Relaxed structures: amorphous SiO2/HfO2 with an oxide layer of 75% Nd and 25% Ac

Each slab has the added oxide between SiO2 below and HfO2 above. Learned potentials melted, quenched and relaxed it. DFT then relaxed only its middle, for up to 12 steps.

A slab (Ac2Hf24Nd6O108Si24), relaxed in r2SCAN:
164
Lattice="10.5 0 0 0 10.5 0 0 0 30" pbc="T T F"
O 0.461 9.756 5.359
O 0.655 1.933 5.464
O 9.621 7.134 5.554
O 3.019 0.403 5.792
O 9.746 4.379 5.858
Si 1.363 0.512 5.968
O 8.379 9.39 6.043
Si 9.87 8.713 6.053
Si 10.28 2.947 6.449
Si 9.252 5.818 6.502
O 5.738 10.232 6.472
Si 4.124 10.233 6.849
O 7.651 5.815 6.907
O 3.642 8.702 6.91
O 8.962 2.128 6.987
O 4.944 6.432 6.986
Si 7.14 9.61 7.1
O 2.16 6.698 7.448
O 0.056 8.493 7.505
O 1.25 0.537 7.585
Si 3.674 7.267 7.621
Si 6.43 6.566 7.7
O 0.745 3.134 7.765
O 6.796 8.162 7.763
O 10.139 5.967 7.858
Si 0.728 7.141 8.101
O 7.773 0.113 8.213
O 4.055 0.388 8.343
Si 8.644 1.46 8.439
Si 0.999 1.764 8.621
O 10.048 1.363 9.249
O 6.143 5.999 9.222
O 3.961 7.389 9.216
O 7.698 2.392 9.428
O 2.242 1.836 9.635
Si 3.224 0.494 9.725
O 0.709 7.255 9.728
O 2.346 9.722 9.97
O 2.418 5.596 10.551
Si 3.702 6.567 10.633
Si 6.405 5.78 10.758
Si 0.872 6.034 10.845
Si 7.464 2.947 10.923
O 4.203 0.743 11.031
O 7.4 4.559 11.021
O 10.368 4.824 11.052
O 4.872 5.599 11.248
O 7.015 7.103 11.436
O 6.016 2.501 11.537
O 9.742 0.111 11.668
O 8.709 2.624 11.926
O 3.493 7.648 11.853
Ac 1.193 9.213 11.898
Si 4.639 1.871 12.095
O 3.279 2.776 12.35
O 0.674 6.848 12.252
Si 9.565 1.375 12.562
O 0.666 1.9 12.988
Si 6.983 7.389 13.033
Nd 9.854 5.225 13.242
O 8.067 8.599 13.177
Si 2.003 2.791 13.359
Si 3.909 7.753 13.453
O 5.545 7.963 13.532
O 5.01 1.385 13.637
O 7.37 6.017 13.809
O 1.548 4.239 13.856
O 8.88 1.204 14.032
O 3.127 9.043 14.024
O 0.089 9.514 14.109
Si 9.225 8.676 14.305
O 3.553 6.538 14.464
O 9.735 7.155 14.617
O 2.589 1.909 14.716
Si 4.247 1.825 15.065
Nd 7.196 0.821 15.508
Nd 0.33 0.862 15.482
O 4.65 3.346 15.454
O 8.531 9.323 15.65
Nd 2.831 4.872 15.868
Nd 6.524 5.136 15.86
O 7.766 3.216 15.988
O 4.759 0.7 16.109
O 10.486 3.114 16.061
Ac 3.275 8.483 16.503
Si 9.11 2.958 16.891
O 4.685 6.054 16.917
Nd 9.864 7.641 16.884
O 8.865 1.271 17.034
O 8.287 6.033 17.017
O 1.487 6.513 16.977
O 1.382 10.103 17.054
O 9.243 3.725 18.332
O 3.069 4.562 18.541
O 6.494 4.49 18.611
O 9.634 9.265 18.567
O 3.423 9.734 18.674
O 6.615 9.772 18.666
O 3.164 1.754 18.762
O 6.63 1.758 18.784
O 3.202 7.17 18.841
Hf 1.573 0.425 18.931
O 6.571 7.002 18.9
O 10.279 1.372 19.043
Hf 8.172 5.652 19.03
Hf 4.865 5.772 18.99
Hf 1.565 5.925 19.006
O 10.105 6.613 18.99
Hf 8.372 0.403 19.083
Hf 4.975 0.535 19.143
O 1.146 4.248 20.12
Hf 3.034 3.16 20.226
Hf 10.036 2.99 20.274
Hf 6.578 3.165 20.266
Hf 10.022 8.293 20.313
Hf 6.636 8.424 20.325
O 1.343 9.475 20.27
O 4.783 4.284 20.45
Hf 3.222 8.468 20.378
O 8.334 4.274 20.565
O 4.947 9.629 20.639
O 8.328 1.733 20.719
O 4.865 1.79 20.742
O 1.452 7.022 20.75
O 8.332 7.026 20.739
O 8.359 9.57 20.658
O 1.475 1.796 20.782
O 4.839 7.052 20.763
O 3.112 2.93 22.424
O 6.614 2.931 22.425
O 10.115 2.929 22.427
O 3.115 8.18 22.422
O 6.617 8.182 22.421
O 10.117 8.181 22.42
O 3.114 0.403 22.617
O 6.616 0.405 22.619
O 10.114 0.402 22.621
O 3.115 5.654 22.62
O 6.612 5.653 22.619
O 10.111 5.653 22.621
Hf 1.364 1.517 22.909
Hf 4.865 1.518 22.906
Hf 8.366 1.518 22.91
Hf 1.363 6.767 22.905
Hf 4.864 6.769 22.906
Hf 8.362 6.767 22.907
Hf 3.114 4.181 24.009
Hf 6.612 4.181 24.009
Hf 10.113 4.181 24.011
Hf 3.114 9.431 24.007
Hf 6.615 9.432 24.007
Hf 10.114 9.429 24.008
O 1.365 0.076 24.434
O 4.863 0.077 24.431
O 8.363 0.078 24.436
O 1.364 2.885 24.381
O 4.863 2.885 24.379
O 8.365 2.886 24.382
O 1.363 5.327 24.432
O 4.863 5.327 24.434
O 8.36 5.327 24.435
O 1.363 8.135 24.376
O 4.866 8.137 24.377
O 8.364 8.136 24.378

A slab (Ac2Hf24Nd6O108Si24), relaxed in r2SCAN:
164
Lattice="10.5 0 0 0 10.5 0 0 0 30" pbc="T T F"
O 3.448 8.718 5.38
O 0.634 7.739 5.534
O 6.03 9.548 5.51
O 8.596 8.468 5.868
O 4.009 0.845 5.976
O 7.993 0.663 6.141
Si 2.166 7.961 6.106
Si 4.506 9.771 6.091
O 9.42 3.087 6.26
O 2.666 6.396 6.332
Si 7.485 9.611 6.282
O 3.148 3.468 6.443
O 9.349 5.873 6.351
Si 9.773 7.464 6.424
O 10.472 0.589 6.526
Si 9.185 1.55 6.819
Si 3.411 1.947 7.039
Si 2.521 4.906 7.04
Si 9.834 4.478 7.065
O 0.948 4.583 7.214
O 1.863 9.152 7.22
Si 1.078 0.036 7.581
O 2.069 1.305 7.697
O 4.611 9.432 7.689
O 7.209 9.273 7.845
O 10.144 7.732 8.001
O 4.399 2.02 8.336
O 8.902 1.745 8.419
O 3.348 5.159 8.397
O 9.188 4.302 8.553
Si 5.838 8.989 8.643
O 0.243 10.16 8.921
O 5.655 7.423 9.032
Si 10.109 8.693 9.33
Si 9.133 2.978 9.436
Si 4.032 2.211 9.929
O 5.941 9.915 9.934
Si 3.146 5.013 10.002
O 8.722 8.84 10.089
O 2.941 3.416 10.215
O 7.754 2.804 10.264
O 6.838 5.258 10.312
Si 5.778 6.51 10.379
O 0.553 8.002 10.449
O 10.333 2.704 10.457
O 3.557 0.804 10.577
O 5.354 2.833 10.605
O 4.448 5.663 10.711
O 2.036 5.985 10.669
Nd 7.823 0.209 10.859
Si 6.634 3.751 10.959
O 3.015 8.622 11.129
Si 1.83 7.493 11.282
O 6.184 7.364 11.714
Si 3.518 10.107 11.687
O 9.17 4.519 11.945
Si 9.896 3.072 12.028
O 4.975 9.822 12.343
O 6.714 3.715 12.536
O 9.081 1.745 12.561
Nd 8.635 6.632 12.713
O 7.537 9.326 12.679
Si 6.057 8.684 12.771
O 2.533 0.153 12.861
O 0.754 3.279 12.903
O 1.427 7.336 12.87
Si 6.917 4.125 14.111
O 0.028 5.528 14.169
O 5.722 8.047 14.203
Si 0.692 4.026 14.332
O 7.541 5.592 14.253
Si 0.653 7.057 14.302
O 9.748 7.872 14.347
Si 2.907 0.357 14.442
O 5.39 4.107 14.672
O 3.675 1.731 14.821
Nd 8.878 1.088 14.851
O 2.166 4.314 14.912
O 3.686 9.504 14.875
O 7.605 2.947 15.001
O 6.747 0.314 15.32
Ac 3.984 5.863 15.254
O 1.587 0.42 15.445
O 10.491 3.035 15.416
O 1.621 7.247 15.605
Hf 5.633 9.269 15.913
Nd 5.587 2.199 16.078
Nd 2.105 2.593 16.501
O 6.964 8.078 16.748
O 4.294 7.695 16.805
Nd 2.344 9.089 16.788
O 9.3 10.348 16.859
O 4.452 0.1 17.047
O 4.021 4.028 16.995
Ac 9.088 7.513 17.084
O 8.531 5.397 18.317
O 0.635 2.186 18.43
O 0.767 5.193 18.379
O 0.652 9.403 18.442
O 8.559 2.284 18.466
Hf 9.806 0.576 18.575
O 3.271 2.118 18.611
O 5.785 2.217 18.584
O 5.869 5.619 18.582
Hf 4.84 7.418 18.717
O 5.855 9.283 18.742
Hf 9.739 3.918 18.886
Hf 4.459 4.019 18.977
O 3.304 8.853 19.041
Hf 4.528 0.434 19.05
O 3.423 6.048 19.157
O 8.265 7.597 19.664
O 8.315 0.25 19.917
Hf 7.317 5.709 19.998
Hf 1.896 2.15 20.143
Hf 7.199 2.215 20.073
Hf 1.72 5.571 20.066
Hf 7.171 9.136 20.222
Hf 1.693 9.286 20.168
O 3.013 0.431 20.435
O 2.989 3.891 20.359
O 8.351 3.953 20.406
O 0.479 0.486 20.558
O 5.859 0.52 20.641
O 0.477 3.857 20.597
O 5.847 3.894 20.567
O 0.941 7.416 20.578
O 5.838 7.396 20.61
O 1.747 2.185 22.267
O 6.996 2.175 22.268
O 1.749 5.673 22.262
O 6.998 5.677 22.265
O 1.749 9.176 22.266
O 6.999 9.171 22.267
O 4.471 2.175 22.46
O 9.719 2.18 22.458
O 4.473 5.674 22.458
O 9.722 5.677 22.454
O 4.473 9.174 22.458
O 9.724 9.18 22.46
Hf 0.34 3.928 22.748
Hf 0.34 7.426 22.745
Hf 0.337 0.43 22.75
Hf 5.588 0.424 22.751
Hf 5.588 3.926 22.75
Hf 5.591 7.424 22.751
Hf 3.003 2.176 23.849
Hf 3.004 5.674 23.846
Hf 8.256 5.675 23.848
Hf 3.004 9.173 23.848
Hf 8.254 9.175 23.849
Hf 8.253 2.177 23.851
O 1.71 0.432 24.22
O 6.96 0.425 24.221
O 1.712 3.932 24.223
O 6.963 3.929 24.221
O 1.712 7.425 24.217
O 6.963 7.426 24.224
O 4.15 0.423 24.273
O 9.401 0.428 24.276
O 4.153 3.925 24.274
O 9.404 3.927 24.273
O 4.153 7.424 24.274
O 9.404 7.425 24.27

A slab (Ac2Hf24Nd6O108Si24), relaxed in r2SCAN:
164
Lattice="10.5 0 0 0 10.5 0 0 0 29" pbc="T T F"
O 6.463 9.793 5.031
O 0.962 0.732 5.084
O 8.982 10.395 5.092
O 3.79 0.089 5.312
O 9.45 2.54 5.332
O 8.366 7.775 5.269
O 7.145 3.904 5.412
O 9.337 5.275 5.642
Si 7.912 9.303 5.61
Si 9.97 1.032 5.692
O 4.889 5.607 5.715
O 4.597 8.189 5.759
Si 2.286 0.317 5.948
Si 5.062 9.721 5.869
O 4.737 3.018 5.955
Si 8.681 3.822 5.979
Si 5.747 4.28 6.146
Si 9.066 6.73 6.323
Si 4.341 6.861 6.62
O 0.046 7.358 6.654
O 1.889 9.407 6.66
O 2.49 1.681 6.822
O 2.732 6.909 6.965
Si 3.699 2.698 7.144
Si 1.471 7.931 7.217
O 7.829 9.237 7.243
O 9.979 0.842 7.308
O 5.452 10.163 7.408
O 8.748 3.639 7.599
O 8.011 6.479 7.583
O 3.157 4.156 7.685
O 6.177 4.528 7.697
O 5.326 6.929 7.929
O 0.675 4.201 8.323
Si 6.609 5.971 8.304
Si 6.807 9.943 8.298
O 4.516 2.015 8.363
O 7.657 0.845 8.532
Si 9.256 0.888 8.793
Si 9.724 3.735 8.815
O 1.363 8.002 8.83
Si 2.175 4.287 8.962
O 9.792 2.277 9.517
O 9.123 4.888 9.719
O 2.315 5.675 9.803
O 6.396 9.448 9.786
Si 4.059 2.085 9.902
O 2.536 2.902 9.874
O 6.652 5.877 9.894
O 9.651 10.301 9.944
Si 1.598 7.13 10.166
O 4.396 0.581 10.389
O 0.133 6.813 10.798
O 4.858 3.071 10.89
Si 5.787 10.412 10.996
O 6.791 1.236 11.145
Si 9.746 5.473 11.079
O 2.45 8.043 11.222
Si 6.875 5.502 11.462
O 2.221 0.386 11.648
Si 9.527 10.187 11.602
O 7.125 3.891 11.71
Si 6.146 2.607 11.81
O 8.402 6.091 11.799
Nd 0.922 2.313 11.855
O 0.072 4.394 11.864
O 0.318 9.254 12.12
Si 1.964 9.385 12.134
O 8.31 9.329 12.192
O 9.582 1.091 12.38
O 5.777 6.134 12.394
O 5.485 9.808 12.449
O 5.715 2.126 13.265
Nd 9.44 7.6 13.331
O 2.171 2.474 13.63
O 1.165 6.942 13.641
O 2.732 9.243 13.559
Nd 3.837 0.854 13.84
Ac 4.183 7.181 13.75
Nd 7.317 0.204 14.075
O 8.472 5.978 14.652
O 0.421 4.552 14.894
O 2.86 5.302 14.928
Si 1.308 5.913 14.918
O 8.605 8.753 15.207
O 5.476 10.325 15.423
O 7.474 2.003 15.474
Hf 2.092 3.272 15.484
O 5.79 7.652 15.541
Nd 8.78 3.822 15.587
O 3.693 2.173 15.755
O 0.528 2.126 16.074
Hf 7.652 7.051 16.056
O 0.977 6.706 16.324
O 7.013 5.168 16.781
Nd 5.618 1.957 17.001
Ac 0.086 9.198 17.044
Hf 5.332 9.166 17.126
O 1.707 4.025 17.542
O 4.063 0.127 17.636
O 9.192 7.059 17.553
O 9.344 0.742 17.715
O 4.13 7.415 17.698
O 9.595 4.041 17.798
O 4.531 4.104 17.774
O 6.711 7.721 17.996
Hf 0.379 2.12 18.084
Hf 0.472 5.754 18.105
Hf 5.506 5.813 18.059
O 6.66 10.376 18.064
O 1.386 0.284 18.236
O 1.146 7.78 18.664
O 7.115 2.466 18.823
Hf 8.11 0.623 19.201
Hf 3.085 3.918 19.228
Hf 3.063 0.58 19.31
Hf 8.239 3.973 19.346
Hf 8.218 7.338 19.325
Hf 2.944 7.408 19.367
O 1.821 2.353 19.494
O 1.856 5.569 19.522
O 6.988 5.589 19.464
O 8.996 9.204 19.618
O 4.291 2.178 19.755
O 9.505 2.269 19.812
O 4.312 5.769 19.796
O 9.564 5.774 19.78
O 3.869 9.198 19.849
O 8.283 0.475 21.439
O 8.283 3.97 21.44
O 8.285 7.468 21.437
O 3.03 0.469 21.454
O 3.03 3.958 21.46
O 3.033 7.456 21.453
O 0.307 0.471 21.649
O 5.553 0.47 21.637
O 5.555 3.968 21.643
O 0.311 7.471 21.644
O 5.556 7.467 21.633
O 0.308 3.969 21.652
Hf 4.435 2.219 21.939
Hf 9.692 2.221 21.931
Hf 4.438 5.717 21.938
Hf 9.693 5.721 21.927
Hf 4.44 9.217 21.931
Hf 9.695 9.22 21.928
Hf 1.775 0.467 23.04
Hf 7.024 0.471 23.022
Hf 1.773 3.966 23.044
Hf 7.027 3.971 23.025
Hf 1.775 7.466 23.038
Hf 7.026 7.47 23.02
O 3.066 2.211 23.418
O 8.314 2.224 23.397
O 3.066 5.715 23.413
O 8.315 5.724 23.392
O 3.067 9.212 23.401
O 8.314 9.221 23.389
O 0.623 2.218 23.468
O 5.875 2.22 23.459
O 0.623 5.721 23.465
O 5.875 5.724 23.459
O 0.624 9.218 23.466
O 5.875 9.22 23.452

A slab (Ac2Hf24Nd6O108Si24), relaxed in r2SCAN:
164
Lattice="10.5 0 0 0 10.5 0 0 0 30" pbc="T T F"
O 3.967 4.629 5.342
O 3.258 1.998 5.577
O 1.226 3.705 5.633
O 4.621 7.228 5.675
Si 2.859 3.557 5.937
O 6.643 5.344 6.005
Si 5.016 5.669 6.089
O 6.356 9.007 6.339
O 9.648 1.973 6.405
O 9.304 4.615 6.385
O 8.404 7.239 6.443
O 3.869 9.921 6.394
Si 10.417 3.417 6.616
Si 4.815 8.59 6.609
O 8.76 9.915 6.566
Si 3.644 0.997 6.824
Si 8.084 5.656 6.77
Si 7.81 8.662 6.971
Si 8.967 0.831 7.354
O 5.014 1.647 7.413
O 2.965 3.715 7.548
O 4.716 5.544 7.667
O 7.546 1.38 7.912
O 2.458 1.23 7.966
O 0.539 3.223 8.134
O 4.599 8.04 8.138
O 2.336 6.853 8.322
O 8.011 5.58 8.398
Si 2.073 2.758 8.501
O 9.85 0.458 8.649
Si 6.07 1.26 8.56
Si 3.93 6.607 8.565
O 7.625 8.585 8.604
O 5.637 10.237 8.928
O 10.43 6.488 9.122
Si 8.665 6.942 9.123
O 0.984 8.976 9.214
Si 1.251 7.385 9.404
O 6.032 2.326 9.788
Si 0.145 10.228 9.812
O 2.561 3.158 9.978
O 4.175 6.122 10.082
O 1.035 0.923 10.485
Si 5.116 9.752 10.477
O 8.233 7.001 10.642
O 1.859 7.025 10.903
O 5.863 8.367 10.947
O 3.598 9.65 10.932
O 9.699 9.687 11.025
Si 5.846 2.007 11.354
Si 3.222 6.282 11.366
O 5.776 0.407 11.516
O 9.68 2.525 11.511
Si 2.983 3.271 11.517
O 7.94 4.588 11.648
Si 0.538 1.703 11.827
O 4.462 2.712 11.851
O 2.954 4.817 12.035
Si 8.095 6.151 11.991
O 7.088 2.343 12.354
O 1.829 2.528 12.376
Si 8.49 3.251 12.402
Si 5.592 7.815 12.447
O 4.091 7.022 12.529
Si 9.823 9.754 12.666
O 9.464 6.302 12.788
O 6.789 6.739 12.81
O 0.321 0.555 12.961
O 0.343 8.542 13.126
Nd 2.917 9.555 13.332
O 8.442 9.877 13.407
O 5.357 8.949 13.526
Si 10.434 7.066 13.818
O 9.041 3.425 13.857
O 1.276 6.31 14.208
Nd 6.619 0.438 14.302
O 3.928 0.598 14.66
Nd 3.375 5.256 14.854
O 9.555 7.452 15.121
O 2.889 8.411 15.224
O 4.715 3.295 15.445
O 1.958 3.563 15.692
O 7.528 2.024 15.864
Nd 9.97 2.885 15.862
O 1.291 0.903 15.985
Hf 3.159 1.969 15.99
Nd 7.408 7.452 16.005
O 6.555 9.438 15.977
O 5.458 6.144 16.071
Nd 4.358 9.416 16.612
Ac 1.012 7.585 16.689
O 10.064 4.964 16.886
O 2.866 5.954 16.943
Hf 6.14 2.87 16.955
O 4.782 1.259 17.189
Hf 0.938 0.433 17.927
Hf 4.651 5.921 17.87
O 10.202 9.332 17.902
O 7.343 4.24 18.035
O 2.577 1.826 18.14
O 10.327 2.101 18.135
O 4.386 3.863 18.111
O 2.414 9.364 18.147
O 7.571 7.112 18.273
Ac 1.669 4.197 18.379
O 4.635 7.896 18.364
Hf 9.079 5.496 18.583
O 10.476 6.936 18.908
O 6.286 2.126 18.959
Hf 4.312 1.897 19.287
O 10.105 4.179 19.557
O 2.97 5.961 19.614
O 5.622 5.593 19.772
Hf 3.425 8.794 19.847
O 4.204 0.058 19.939
Hf 10.312 8.731 19.903
O 0.284 0.263 19.955
Hf 6.857 3.764 20.058
Hf 6.946 7.205 20.211
Hf 10.274 2.237 20.319
O 7.99 5.532 20.386
O 1.571 2.937 20.771
O 4.869 3.408 20.813
O 1.632 8.41 20.768
O 8.506 8.39 20.753
O 8.388 2.777 20.866
O 4.952 7.752 20.901
Hf 4.067 5.538 21.032
O 3.278 1.6 22.494
O 6.775 1.602 22.493
O 10.274 1.6 22.49
O 10.276 6.849 22.49
O 3.278 6.85 22.493
O 6.771 6.851 22.495
O 3.279 4.127 22.686
O 6.773 4.128 22.687
O 10.278 4.125 22.685
O 3.279 9.377 22.686
O 6.774 9.379 22.684
O 10.276 9.377 22.685
Hf 1.528 3.011 22.973
Hf 5.026 3.01 22.977
Hf 8.525 3.011 22.974
Hf 1.526 8.262 22.971
Hf 5.027 8.26 22.975
Hf 8.525 8.262 22.974
Hf 3.279 0.346 24.077
Hf 6.777 0.347 24.077
Hf 10.277 0.349 24.074
Hf 3.278 5.597 24.076
Hf 6.775 5.596 24.078
Hf 10.278 5.597 24.073
O 1.523 1.642 24.447
O 8.528 1.641 24.449
O 1.524 6.891 24.443
O 8.528 6.888 24.444
O 5.03 1.641 24.453
O 1.529 4.449 24.5
O 5.025 4.446 24.508
O 8.526 4.447 24.5
O 5.026 6.89 24.451
O 1.529 9.701 24.498
O 5.027 9.698 24.504
O 8.525 9.699 24.5

A slab (Ac2Hf24Nd6O108Si24), relaxed in r2SCAN:
164
Lattice="10.5 0 0 0 10.5 0 0 0 30" pbc="T T F"
O 2.502 4.258 5.238
O 5.231 5.897 5.46
O 10.445 3.09 5.656
Si 3.899 4.96 5.887
O 7.493 2.953 6.081
O 7.966 6.501 6.116
O 4.702 3.563 6.215
Si 1.437 3.488 6.251
Si 9.06 3.06 6.596
Si 6.396 6.218 6.604
O 0.376 6.528 6.629
O 2.119 2.193 6.915
O 3.147 6.063 6.86
Si 6.14 3.351 6.964
Si 9.309 6.097 6.999
O 9.16 4.525 7.241
O 6.425 4.864 7.541
Si 1.668 5.991 7.55
O 5.918 7.503 7.459
O 9.197 1.808 7.63
O 1.319 4.409 7.61
O 5.834 2.175 8.033
O 5.696 10.062 8.198
O 3.481 0.656 8.279
O 9.209 6.753 8.448
Si 2.323 1.757 8.467
Si 6.169 8.598 8.619
Si 5.029 0.92 8.698
O 7.749 8.847 8.81
O 0.892 1.212 8.989
O 1.892 6.64 9.03
Si 9.854 1.72 9.112
O 2.983 2.807 9.516
O 10.225 3.27 9.585
Si 8.758 7.777 9.588
O 5.276 8.304 9.898
O 10.252 8.162 10.125
O 8.96 1.16 10.311
O 5.003 1.253 10.309
Si 0.859 6.939 10.334
Si 4.09 2.565 10.67
O 10.481 5.602 10.71
O 4.955 3.914 10.777
O 7.902 7.098 10.798
Si 0.087 4.004 10.971
O 4.257 6.439 11.264
Si 4.774 7.966 11.363
O 1.586 3.866 11.62
O 1.71 7.333 11.616
Si 8.749 1.8 11.844
Si 4.868 5.09 11.893
O 9.492 3.312 11.998
O 3.655 8.968 11.953
O 3.48 2.174 12.147
O 7.205 1.873 12.179
O 6.372 5.503 12.337
Si 7.207 6.931 12.263
O 6.066 8.137 12.358
O 9.548 0.742 12.793
Si 2.571 3.429 12.845
Si 2.502 8.098 12.814
O 3.868 4.483 13.049
Nd 5.566 0.719 13.184
O 8.109 7.025 13.547
O 1.487 9.105 13.568
O 3.189 7.15 13.873
O 1.714 3.062 14.102
Si 9.218 0.355 14.341
O 7.562 0.146 14.464
Nd 8.908 5.139 14.689
O 9.777 9.376 14.792
O 4.48 9.976 14.828
O 7.133 3.792 14.87
O 0.374 6.915 14.875
Si 0.675 8.524 14.853
O 9.702 1.533 15.332
O 5.107 1.927 15.252
Hf 5.342 4.316 15.636
Ac 6.984 8.373 15.705
O 5.376 6.288 15.757
O 3.364 4.317 15.891
Si 4.38 0.611 15.983
Nd 3.139 6.65 16.082
Nd 1.506 3.01 16.326
O 8.366 6.653 16.279
O 1.439 8.664 16.316
Ac 7.57 1.85 16.517
O 2.948 0.996 16.679
O 9.5 4.25 16.857
O 5.483 0.024 17.092
Nd 10.317 6.972 17.219
O 8.33 9.935 17.324
O 1.536 5.413 17.407
O 5.916 3.899 17.452
Nd 2.076 10.081 18.493
O 0.008 0.75 18.7
O 6.92 8.102 18.732
O 3.835 8.463 18.678
O 7.928 2.66 18.774
Hf 9.107 4.293 18.814
O 3.85 5.849 18.837
O 0.511 3.335 18.88
O 0.171 8.597 18.895
O 3.575 3.371 19.007
Hf 5.541 9.649 18.954
Hf 9.04 9.943 19.127
Hf 5.399 4.58 19.243
Hf 2.039 4.746 19.25
O 7.428 5.39 19.428
O 10.216 5.928 19.447
O 4.276 0.557 19.534
O 7.069 0.234 19.68
Hf 0.291 1.971 20.424
Hf 7.105 7.162 20.443
Hf 3.768 7.318 20.398
O 1.957 0.914 20.462
Hf 3.596 2.074 20.531
Hf 7.531 1.946 20.573
O 2.038 6.18 20.632
Hf 0.404 7.474 20.563
O 9.173 0.771 20.844
O 5.606 3.101 20.773
O 5.403 6.059 20.768
O 8.939 8.332 20.848
O 9.092 3.401 20.923
O 2.072 8.643 20.918
O 5.489 8.617 20.9
O 1.964 3.429 21.013
O 0.274 2.199 22.612
O 3.771 2.199 22.612
O 7.273 2.201 22.611
O 0.275 7.449 22.614
O 3.773 7.449 22.615
O 7.276 7.45 22.614
O 0.28 4.726 22.808
O 3.778 4.726 22.808
O 7.279 4.728 22.806
O 0.278 9.975 22.808
O 3.777 9.975 22.808
O 7.278 9.976 22.805
Hf 2.028 3.611 23.098
Hf 5.528 3.612 23.096
Hf 9.028 3.613 23.096
Hf 2.027 8.861 23.099
Hf 5.527 8.863 23.097
Hf 9.027 8.863 23.098
Hf 0.278 0.948 24.196
Hf 3.778 0.948 24.196
Hf 7.279 0.949 24.194
Hf 0.28 6.197 24.198
Hf 3.78 6.196 24.198
Hf 7.28 6.197 24.197
O 2.024 2.241 24.571
O 5.525 2.242 24.567
O 9.025 2.242 24.567
O 2.031 5.049 24.623
O 5.531 5.051 24.622
O 9.029 5.051 24.622
O 2.025 7.491 24.573
O 5.526 7.492 24.57
O 9.028 7.492 24.571
O 2.029 10.3 24.622
O 5.53 10.301 24.621
O 9.028 10.3 24.622

A slab (Ac2Hf24Nd6O108Si24), relaxed in r2SCAN:
164
Lattice="10.5 0 0 0 10.5 0 0 0 29" pbc="T T F"
O 4.016 4.548 5.092
O 1.372 5.433 5.211
O 9.2 5.596 5.163
O 5.059 8.904 5.172
O 6.581 5.103 5.297
O 3.246 7.139 5.271
O 7.426 7.683 5.337
O 7.062 10.428 5.409
O 5.934 2.507 5.455
O 2.529 9.743 5.55
O 8.515 2.015 5.558
O 0.161 3.307 5.731
Si 2.9 5.617 5.679
Si 7.759 6.128 5.746
Si 5.436 4.038 5.763
Si 3.629 8.592 5.843
Si 6.535 8.962 5.838
O 0.315 0.647 5.861
Si 0.003 4.905 5.884
Si 7.073 1.446 5.989
Si 9.963 1.967 6.261
Si 1.467 10.311 6.634
O 2.956 5.472 7.304
O 5.168 4.098 7.378
O 7.894 6.068 7.357
O 0.84 8.974 7.353
O 10.377 5.223 7.483
O 3.792 8.636 7.479
O 6.391 8.9 7.477
O 7.075 1.338 7.607
O 2.117 0.875 7.708
O 5.305 6.587 7.838
O 9.82 1.981 7.881
Si 4.356 5.309 8.102
O 4.625 1.343 8.187
Si 5.158 8.145 8.22
Si 9.157 5.873 8.336
O 9.121 9.924 8.642
Si 10.333 8.811 8.703
Si 3.178 1.216 8.891
Si 6.085 1.468 8.871
O 9.669 7.307 8.858
O 8.719 4.442 9.148
Si 9.529 2.975 9.181
O 2.829 2.69 9.471
O 4.132 5.135 9.639
O 6.745 0.276 9.79
O 0.39 3.549 9.828
O 5.135 8.234 9.8
Si 8.374 0.192 9.892
O 6.033 2.754 9.871
O 8.876 1.778 10.134
O 3.35 0.203 10.171
O 0.518 9.063 10.161
Si 1.761 3.217 10.563
Si 3.814 5.192 11.194
O 8.694 9.803 11.208
O 2.337 4.524 11.368
Si 5.149 7.863 11.382
O 1.433 2.003 11.529
Si 5.768 2.828 11.485
Si 10.177 9.143 11.605
Si 3.977 0.191 11.696
O 3.952 6.727 11.679
O 4.885 1.522 11.889
O 4.937 4.225 11.878
O 6.497 7.364 12.036
O 4.783 9.326 12.03
O 7.065 3.017 12.366
O 10.122 7.816 12.436
O 0.252 10.399 12.477
O 2.824 0.225 12.824
Si 1.408 0.979 12.782
Nd 9.037 2.295 13.4
Nd 6.981 5.352 13.356
O 9.115 4.652 13.713
O 0.871 1.841 13.983
Nd 6.775 9.105 14.143
Nd 0.455 6.415 14.175
O 7.784 0.794 14.507
O 6.481 6.941 14.853
O 5.049 10.052 15.036
O 0.841 4.42 15.431
O 2.067 7.271 15.367
O 7.148 4.397 15.526
O 4.419 4.658 15.629
O 9.46 2.478 15.668
O 2.881 1.407 15.836
O 8.446 9.062 15.795
Ac 5.236 1.869 16.016
Hf 1.2 2.359 16.034
Hf 9.131 4.468 16.001
O 9.568 6.512 16.029
Nd 3.227 9.176 16.196
Hf 8.744 0.528 16.358
Hf 5.799 5.814 16.431
O 0.301 0.648 16.759
Nd 2.648 5.546 16.916
O 4.469 7.297 16.872
Hf 8.924 7.871 17.427
O 7.33 1.257 17.501
O 1.433 3.465 17.756
O 8.695 4.3 17.872
O 4.569 9.937 17.947
O 7.353 6.836 18.032
O 1.256 8.763 18.001
O 4.403 2.247 18.213
O 4.991 5.096 18.215
O 8.936 9.849 18.173
Hf 0.523 0.045 18.76
O 2.645 6.614 19.041
O 9.915 6.901 19.029
O 2.178 1.16 19.221
Ac 4.938 7.585 19.343
O 9.92 1.62 19.436
Hf 4.281 0.545 19.462
Hf 7.773 0.751 19.527
Hf 5 3.617 19.515
Hf 8.553 5.344 19.487
Hf 1.193 2.955 19.635
Hf 1.204 7.716 19.744
O 6.155 1.846 19.896
O 6.547 9.719 20.038
O 3.054 3.813 20.126
O 10.171 4.308 20.126
O 6.756 4.556 20.108
O 3.164 9.31 20.148
O 10.407 9.336 20.2
O 1.347 0.485 21.742
O 4.849 0.484 21.739
O 8.346 0.484 21.744
O 1.348 5.733 21.73
O 4.85 5.734 21.729
O 8.348 5.733 21.729
O 1.348 3.204 21.929
O 4.845 3.205 21.93
O 8.346 3.205 21.93
O 1.348 8.459 21.934
O 4.846 8.457 21.933
O 8.348 8.458 21.934
Hf 3.097 4.318 22.213
Hf 6.596 4.32 22.212
Hf 10.098 4.319 22.211
Hf 3.098 9.571 22.224
Hf 6.597 9.572 22.225
Hf 10.098 9.572 22.226
Hf 1.347 1.735 23.324
Hf 4.847 1.733 23.323
Hf 8.346 1.737 23.325
Hf 1.347 6.98 23.316
Hf 4.846 6.98 23.316
Hf 8.347 6.979 23.316
O 3.101 0.437 23.698
O 6.595 0.438 23.7
O 10.098 0.439 23.701
O 3.095 2.879 23.744
O 6.595 2.881 23.742
O 10.097 2.881 23.741
O 3.098 5.684 23.686
O 6.6 5.685 23.686
O 10.097 5.684 23.686
O 3.096 8.125 23.746
O 6.595 8.125 23.745
O 10.097 8.125 23.745
